Relaxed structures: R3m GeTe(11-20) on Fd-3m C(100)

3 cells of GeTe(11-20) on 12 of C(100), with [1-100] along [010]; the film is strained by −0.7% and −1.6% in the plane and +0.2% along its normal. The learned potential PET-MAD placed the film on the substrate, for up to three pairs of terminations. DFT then relaxed up to 6 Å on each side of the interface, with the rest of the substrate held and the rest of the film rigid, and the same atoms of each slab alone.

The interface (192 C, 33 Ge, 24 H and 33 Te atoms), relaxed in r2SCAN+rVV10:
282
Lattice="-5.0329 5.0329 0 -7.5494 -7.5494 0 0 0 50.4" pbc="T T F"
H -7.795 -6.29 6.524
H -10.311 -3.773 6.524
H -7.795 -3.773 6.524
H -5.279 -3.773 6.524
H -10.311 -1.257 6.524
H -7.795 -1.257 6.524
H -5.279 -1.257 6.524
H -2.762 -1.257 6.524
H -7.795 1.26 6.524
H -5.279 1.26 6.524
H -2.762 1.26 6.524
H -5.279 3.776 6.524
H -6.395 -6.294 7.289
H -8.911 -3.777 7.289
H -6.395 -3.777 7.289
H -3.878 -3.777 7.289
H -8.911 -1.261 7.289
H -6.395 -1.261 7.289
H -3.878 -1.261 7.289
H -1.362 -1.261 7.289
H -6.395 1.256 7.289
H -3.878 1.256 7.289
H -1.362 1.256 7.289
H -3.878 3.772 7.289
C -7.401 -6.29 7.541
C -9.917 -3.774 7.541
C -7.401 -3.774 7.541
C -4.884 -3.774 7.541
C -9.917 -1.257 7.541
C -7.401 -1.257 7.541
C -4.884 -1.257 7.541
C -2.368 -1.257 7.541
C -7.401 1.259 7.541
C -4.884 1.259 7.541
C -2.368 1.259 7.541
C -4.884 3.776 7.541
C -7.554 -5.032 8.376
C -5.038 -5.032 8.376
C -10.071 -2.516 8.376
C -7.554 -2.516 8.376
C -5.038 -2.516 8.376
C -2.522 -2.516 8.376
C -7.554 0.001 8.376
C -5.038 0.001 8.376
C -2.522 0.001 8.376
C -0.005 0.001 8.376
C -5.038 2.517 8.376
C -2.522 2.517 8.376
C -8.809 -5.032 9.275
C -6.293 -5.032 9.275
C -11.326 -2.516 9.275
C -8.809 -2.516 9.275
C -6.293 -2.516 9.275
C -3.776 -2.516 9.275
C -8.809 0 9.275
C -6.293 0 9.275
C -3.776 0 9.275
C -1.26 0 9.275
C -6.293 2.517 9.275
C -3.776 2.517 9.275
C -6.291 -6.291 10.159
C -8.807 -3.775 10.159
C -6.291 -3.775 10.159
C -3.774 -3.775 10.159
C -8.807 -1.258 10.159
C -6.291 -1.258 10.159
C -3.774 -1.258 10.159
C -1.258 -1.258 10.159
C -6.291 1.258 10.159
C -3.774 1.258 10.159
C -1.258 1.258 10.159
C -3.774 3.774 10.159
C -7.549 -6.291 11.047
C -10.066 -3.775 11.047
C -7.55 -3.775 11.047
C -5.033 -3.775 11.047
C -10.066 -1.259 11.047
C -7.55 -1.259 11.047
C -5.033 -1.259 11.047
C -2.516 -1.259 11.047
C -7.55 1.258 11.047
C -5.033 1.258 11.047
C -2.517 1.258 11.047
C -5.033 3.774 11.047
C -7.549 -5.033 11.932
C -5.033 -5.033 11.932
C -10.066 -2.516 11.932
C -7.549 -2.516 11.932
C -5.033 -2.516 11.932
C -2.516 -2.516 11.932
C -7.549 0 11.932
C -5.033 0 11.932
C -2.516 0 11.932
C 0 0 11.932
C -5.033 2.517 11.932
C -2.517 2.517 11.932
C -8.808 -5.033 12.822
C -6.291 -5.033 12.822
C -11.324 -2.516 12.822
C -8.808 -2.516 12.822
C -6.291 -2.516 12.822
C -3.775 -2.516 12.822
C -8.808 0 12.822
C -6.291 0 12.822
C -3.775 0 12.822
C -1.258 0 12.822
C -6.291 2.517 12.822
C -3.775 2.517 12.822
C -6.291 -6.291 13.712
C -8.808 -3.775 13.712
C -6.291 -3.775 13.712
C -3.775 -3.775 13.712
C -8.808 -1.258 13.712
C -6.291 -1.258 13.712
C -3.775 -1.258 13.712
C -1.258 -1.258 13.712
C -6.291 1.258 13.712
C -3.775 1.258 13.712
C -1.258 1.258 13.712
C -3.775 3.775 13.712
C -7.549 -6.291 14.602
C -10.066 -3.775 14.602
C -7.549 -3.775 14.602
C -5.033 -3.775 14.602
C -10.066 -1.258 14.602
C -7.549 -1.258 14.602
C -5.033 -1.258 14.602
C -2.516 -1.258 14.602
C -7.549 1.258 14.602
C -5.033 1.258 14.602
C -2.516 1.258 14.602
C -5.033 3.775 14.602
C -7.549 -5.033 15.491
C -5.033 -5.033 15.491
C -10.066 -2.516 15.491
C -7.549 -2.516 15.491
C -5.033 -2.516 15.491
C -2.516 -2.516 15.491
C -7.549 0 15.491
C -5.033 0 15.491
C -2.516 0 15.491
C 0 0 15.491
C -5.033 2.517 15.491
C -2.517 2.517 15.491
C -8.808 -5.033 16.381
C -6.291 -5.033 16.381
C -11.324 -2.516 16.381
C -8.808 -2.516 16.381
C -6.291 -2.516 16.381
C -3.775 -2.516 16.381
C -8.808 0 16.381
C -6.291 0 16.381
C -3.775 0 16.381
C -1.258 0 16.381
C -6.291 2.517 16.381
C -3.775 2.517 16.381
C -8.818 -3.775 17.264
C -6.28 -3.778 17.264
C -3.788 -3.773 17.261
C -11.318 -1.266 17.278
C -8.818 -1.257 17.267
C -6.282 -1.255 17.267
C -1.255 -1.255 17.262
C -3.783 -1.246 17.279
C -6.284 1.255 17.259
C -3.781 1.265 17.291
C -1.265 1.256 17.264
C -3.769 3.766 17.289
C -7.553 -6.32 18.129
C -7.548 -3.785 18.093
C -7.551 -1.255 18.102
C -2.515 -1.231 18.129
C -7.553 1.27 18.084
C -10.064 -3.764 18.215
C -5.034 -3.773 18.214
C -10.063 -1.253 18.214
C -5.037 -1.262 18.216
C -5.035 1.243 18.212
C -2.522 1.288 18.177
C -5.029 3.744 18.167
C -7.552 -5.046 18.945
C -7.543 -2.534 18.93
C -2.519 -2.507 18.926
C -7.563 0.029 18.936
C -2.511 0.061 19.043
C -5.033 4.97 19.028
C -10.049 -5.023 19.124
C -10.056 -2.497 19.137
C -5.025 -2.518 19.141
C -5.045 -0.019 19.146
C -5.051 2.498 19.11
C -5.04 -5.027 19.151
C -8.713 -5.024 19.93
C -6.394 -5.032 19.943
C -8.703 -2.517 19.93
C -3.656 -2.51 19.903
C -6.399 0 19.93
C -1.254 -0.015 19.915
C -6.385 2.516 19.896
C -11.372 -2.537 20.012
C -6.373 -2.535 19.977
C -8.731 0.03 19.981
C -3.72 -0.009 20.049
C -3.778 2.524 20.075
C -8.253 -1.249 20.633
C -8.386 -6.298 20.725
C -6.738 -6.286 20.749
C -6.762 -3.794 20.75
C -6.849 -1.258 20.651
C -1.658 -1.28 20.733
C -6.75 1.267 20.704
C -8.345 -3.766 20.762
C -3.316 -1.3 20.804
C -8.364 1.303 20.792
C -3.757 1.242 20.925
C -3.793 3.787 20.941
Ge -9.737 -3.575 22.22
Ge -4.379 -2.522 22.236
Ge -5.4 3.836 22.282
Te -5.468 1.183 22.419
Te -2.088 1.251 22.504
Te -10.545 -0.873 22.582
Te -7.425 -3.447 24.811
Te -3.14 -2.597 24.849
Ge -7.006 -6.167 24.877
Ge -7.829 -0.269 25.013
Te -3.98 3.297 25.163
Ge -3.623 0.614 25.274
Ge -9.269 -3.685 26.845
Ge -5.243 -2.875 26.755
Te -9.957 -0.934 26.804
Te -5.846 -0.117 26.947
Ge -5.998 3.052 27.05
Te -1.584 0.738 27.124
Te -7.429 -3.419 29.148
Te -3.235 -2.58 29.148
Te -4.074 3.291 29.148
Ge -6.806 -6.16 29.152
Ge -7.645 -0.289 29.152
Ge -3.451 0.55 29.152
Ge -9.323 -3.644 31.245
Ge -5.129 -2.805 31.245
Te -9.945 -0.903 31.241
Te -5.751 -0.064 31.241
Te -1.557 0.775 31.241
Ge -5.968 3.067 31.245
Ge -6.806 -6.16 33.338
Te -7.429 -3.419 33.334
Te -3.235 -2.58 33.334
Ge -7.645 -0.289 33.338
Ge -3.451 0.55 33.338
Te -4.074 3.291 33.334
Ge -9.323 -3.644 35.431
Ge -5.129 -2.805 35.431
Te -9.945 -0.903 35.427
Te -5.751 -0.064 35.427
Te -1.557 0.775 35.427
Ge -5.968 3.067 35.431
Ge -6.806 -6.16 37.524
Te -7.429 -3.419 37.52
Te -3.235 -2.58 37.52
Ge -7.645 -0.289 37.524
Ge -3.451 0.55 37.524
Te -4.074 3.291 37.52
Ge -9.383 -3.567 39.496
Ge -5.189 -2.728 39.496
Ge -6.028 3.144 39.496
Te -9.966 -0.919 39.583
Te -5.772 -0.08 39.583
Te -1.578 0.758 39.583
Te -7.472 -3.445 41.735
Te -3.278 -2.606 41.735
Te -4.117 3.265 41.735
Ge -6.975 -6.23 41.949
Ge -7.814 -0.358 41.949
Ge -3.619 0.481 41.949
Ge -9.556 -3.604 43.561
Ge -5.362 -2.765 43.561
Ge -6.2 3.106 43.561
Te -9.99 -0.947 43.831
Te -5.796 -0.108 43.831
Te -1.602 0.731 43.831

The strained slab of R3m GeTe(11-20) alone (33 Ge and 33 Te atoms), relaxed in r2SCAN+rVV10:
66
Lattice="-5.0329 5.0329 0 -7.5494 -7.5494 0 0 0 34.56" pbc="T T F"
Te -9.988 -0.91 6.824
Te -5.794 -0.071 6.824
Te -1.6 0.767 6.824
Ge -9.561 -3.534 7.064
Ge -5.367 -2.695 7.064
Ge -6.206 3.177 7.064
Ge -6.955 -6.186 8.702
Ge -7.794 -0.315 8.702
Ge -3.6 0.524 8.702
Te -7.47 -3.404 8.887
Te -3.276 -2.565 8.887
Te -4.115 3.307 8.887
Te -9.97 -0.865 11.026
Te -5.776 -0.026 11.026
Te -1.582 0.813 11.026
Ge -9.366 -3.495 11.134
Ge -5.172 -2.657 11.134
Ge -6.011 3.215 11.134
Ge -6.788 -6.104 13.108
Te -7.41 -3.362 13.104
Te -3.216 -2.524 13.104
Ge -7.627 -0.232 13.108
Ge -3.433 0.607 13.108
Te -4.055 3.348 13.104
Ge -9.305 -3.587 15.201
Ge -5.11 -2.748 15.201
Te -9.927 -0.846 15.197
Te -5.733 -0.007 15.197
Te -1.539 0.832 15.197
Ge -5.949 3.123 15.201
Ge -6.788 -6.104 17.294
Te -7.41 -3.362 17.29
Te -3.216 -2.524 17.29
Ge -7.627 -0.232 17.294
Ge -3.433 0.607 17.294
Te -4.055 3.348 17.29
Ge -9.305 -3.587 19.387
Ge -5.11 -2.748 19.387
Te -9.927 -0.846 19.383
Te -5.733 -0.007 19.383
Te -1.539 0.832 19.383
Ge -5.949 3.123 19.387
Ge -6.788 -6.104 21.48
Te -7.41 -3.362 21.476
Te -3.216 -2.524 21.476
Ge -7.627 -0.232 21.48
Ge -3.433 0.607 21.48
Te -4.055 3.348 21.476
Ge -9.365 -3.51 23.452
Ge -5.171 -2.671 23.452
Te -9.947 -0.863 23.539
Te -5.753 -0.024 23.539
Te -1.559 0.815 23.539
Ge -6.01 3.201 23.452
Te -7.454 -3.389 25.691
Te -3.26 -2.55 25.691
Te -4.099 3.322 25.691
Ge -6.956 -6.173 25.904
Ge -7.795 -0.301 25.904
Ge -3.601 0.538 25.904
Ge -9.537 -3.548 27.517
Ge -5.343 -2.709 27.517
Ge -6.182 3.163 27.517
Te -9.971 -0.89 27.787
Te -5.777 -0.051 27.787
Te -1.583 0.787 27.787
